Relaxed surfaces of RbNaCa2I6 (R-3)

Miller indices refer to the conventional cell with roughly a = 8.0 Å, c = 45.8 Å. A slab's termination, or an adsorbate's site, needn't be the most stable one. Unless it was free, the lattice is the bulk crystal's, which may come from another functional.

A (0001) slab (4 Ca, 12 I, 2 Na and 2 Rb atoms), relaxed in r2SCAN+rVV10 with the first 8 atoms held:
20
Lattice="7.9807 0 0 -3.9904 6.9115 0 0 0 30.5551" pbc="T T F"
I 5.502 0.206 12.948
I 1.418 2.044 12.948
I 5.052 4.662 12.948
Rb 0 4.608 14.939
Rb 0 0 15.616
I -1.418 2.564 17.607
I 2.479 4.402 17.607
I -1.061 6.857 17.607
I 2.662 0.071 9.392
I 6.588 2.27 9.392
I 2.721 4.571 9.392
Na 0 4.608 10.831
Ca 0 0 10.935
Ca 3.99 2.304 11.058
Ca 3.99 2.304 19.497
Ca 0 4.608 19.621
Na 0 0 19.724
I 5.26 0.037 21.163
I 1.392 2.338 21.163
I 5.319 4.537 21.163

A (10-14) slab (8 Ca, 24 I, 4 Na and 4 Rb atoms), relaxed in r2SCAN+rVV10 with the first 16 atoms held:
40
Lattice="7.9807 0 0 0 17.9353 0 0 0 26.1069" pbc="T T F"
Ca 3.99 1.772 10.982
Na 0 5.784 11.265
Ca 3.99 10.229 11.288
Rb 0 14.775 11.251
I 6.563 0.179 11.633
I 5.165 4.534 11.92
I 6.643 8.714 11.992
I 5.052 13.039 12.227
I 2.929 1.524 13.879
I 1.338 5.849 14.115
I 2.816 10.029 14.187
I 1.418 14.384 14.474
Ca 3.99 4.334 14.819
Na 0 8.779 14.842
Rb 0 17.723 14.856
Ca 3.99 12.791 15.125
I 7.152 15.954 7.836
I 5.383 2.305 8.204
I 6.952 6.546 8.254
I 5.414 10.783 8.501
Rb 4.105 14.181 8.618
Ca 7.922 0.721 8.995
Na 4.252 5.253 8.976
Ca 7.913 9.213 9.285
I 1.53 3.331 9.792
I 1.552 11.773 9.974
I 2.532 17.146 10.034
I 2.541 7.679 10.203
I 5.44 6.884 15.904
I 6.428 2.79 16.133
I 5.448 15.352 16.073
I 6.451 11.232 16.314
Ca 0.068 5.35 16.822
Na 3.729 9.311 17.13
Ca 0.059 13.842 17.112
Rb 3.876 0.382 17.489
I 2.567 3.78 17.606
I 1.029 8.018 17.853
I 2.598 12.258 17.903
I 0.828 16.544 18.271

A (10-17) slab (12 Ca, 36 I, 6 Na and 6 Rb atoms), relaxed in r2SCAN+rVV10 with the first 32 atoms held:
60
Lattice="7.9807 0 0 -3.9904 22.2896 0 0 0 32.1749" pbc="T T F"
Rb 3.99 21.32 12.357
Na 0 11.494 12.642
I 1.338 8.477 12.721
I -1.478 14.202 13.278
I 2.929 4.245 13.644
Ca 0 16.947 13.602
Ca 3.99 7.204 13.802
I 1.061 19.906 13.76
I 5.468 9.949 14.126
I 2.652 15.674 14.683
Na 3.99 12.656 14.762
Rb 0 2.831 15.047
I 6.469 6.021 15.339
Ca 0 8.714 15.556
I -2.573 21.8 15.567
I 1.175 11.625 15.725
I -1.175 17.526 16.449
I 2.573 7.351 16.608
Ca 0 20.437 16.619
I 5.502 0.84 16.836
Rb 3.99 4.031 17.128
Na 3.99 16.495 17.413
I 5.328 13.477 17.492
I 2.513 19.203 18.049
I -1.061 9.246 18.415
Ca 3.99 21.948 18.373
I 1.061 2.617 18.531
Ca 0 12.204 18.573
I 1.478 14.949 18.897
Na 0 17.657 19.533
I -1.338 20.675 19.454
Rb 3.99 7.832 19.818
I 5.433 3.247 7.951
I 3.214 21.443 8.882
Ca -0.068 2.094 9.253
I 1.362 4.859 9.354
Rb 0.046 20.052 9.961
Ca 3.997 3.82 10.577
I 2.557 1.032 10.723
I 1.403 16.738 10.767
I 5.215 6.67 11.032
I 2.843 12.56 11.72
Ca 3.887 15.4 11.936
I -2.463 18.059 11.942
I 6.524 2.51 11.984
Na 0.002 5.682 12.006
Na 3.988 1.18 20.169
I 5.447 4.352 20.191
I 2.463 11.092 20.233
Ca 4.094 13.751 20.239
I -2.843 16.592 20.455
I 6.756 0.191 21.143
I -1.403 12.414 21.408
I 1.433 5.83 21.452
Ca -0.007 3.042 21.598
Rb -0.046 9.099 22.214
I 2.629 2.002 22.821
Ca 4.058 4.768 22.922
I 4.767 7.708 23.293
I 6.538 3.614 24.224

A (0 1 -1 11) slab (12 Ca, 36 I, 6 Na and 6 Rb atoms), relaxed in r2SCAN+rVV10 with the first 28 atoms held:
60
Lattice="7.9807 0 0 3.9904 29.6476 0 0 0 29.5075" pbc="T T F"
I 6.92 11.063 12.589
I 10.633 24.81 12.593
Na 3.99 21.96 12.675
Ca 7.981 13.962 12.819
Ca 3.99 27.61 13.101
Na 7.981 19.611 13.245
I 1.061 0.861 13.332
I 9.319 16.761 13.328
I 2.479 8.965 13.863
I 6.806 22.623 13.921
Ca 7.981 25.523 14.103
Rb 7.981 4.168 14.445
I 5.468 15.022 14.384
I 9.398 28.27 14.691
I 6.563 7.393 14.817
Rb 3.99 1.848 15.062
I 10.494 20.642 15.124
Ca 7.981 10.141 15.404
I 9.155 13.041 15.586
I 5.502 26.699 15.645
I 2.929 5.155 16.176
I 6.643 18.902 16.18
Na 7.981 16.052 16.262
Ca 3.99 8.054 16.406
Ca 7.981 21.702 16.688
Na 3.99 13.704 16.832
I 5.328 10.854 16.915
I 9.042 24.601 16.919
I 6.589 3.291 8.098
I 2.711 1.328 9.001
Ca 4.109 4.043 9.662
I 4.611 7.081 9.857
I 6.444 14.994 10.339
Ca 8.001 1.876 10.418
I 10.779 28.668 10.386
Rb 3.895 10.456 10.891
I 2.484 13.636 11.018
I 1.474 4.584 11.265
Rb 7.838 7.717 11.356
Na 7.949 29.389 11.362
I 6.565 26.632 11.591
I 5.076 19.102 11.843
Ca 4.114 16.156 11.89
I 5.489 2.875 12.142
I 6.482 3.141 17.365
Ca 3.867 19.508 17.618
I 2.904 16.562 17.665
I 1.416 9.032 17.916
Na 8.012 6.275 18.145
I 2.517 1.432 18.242
Rb 8.123 27.947 18.152
I 5.497 22.028 18.49
Rb 4.085 25.208 18.616
Ca 3.97 4.14 19.09
I 5.182 6.996 19.121
I 9.518 20.67 19.168
I 11.351 28.583 19.65
Ca 7.862 1.973 19.846
I 1.28 4.688 20.506
I 5.382 2.725 21.409
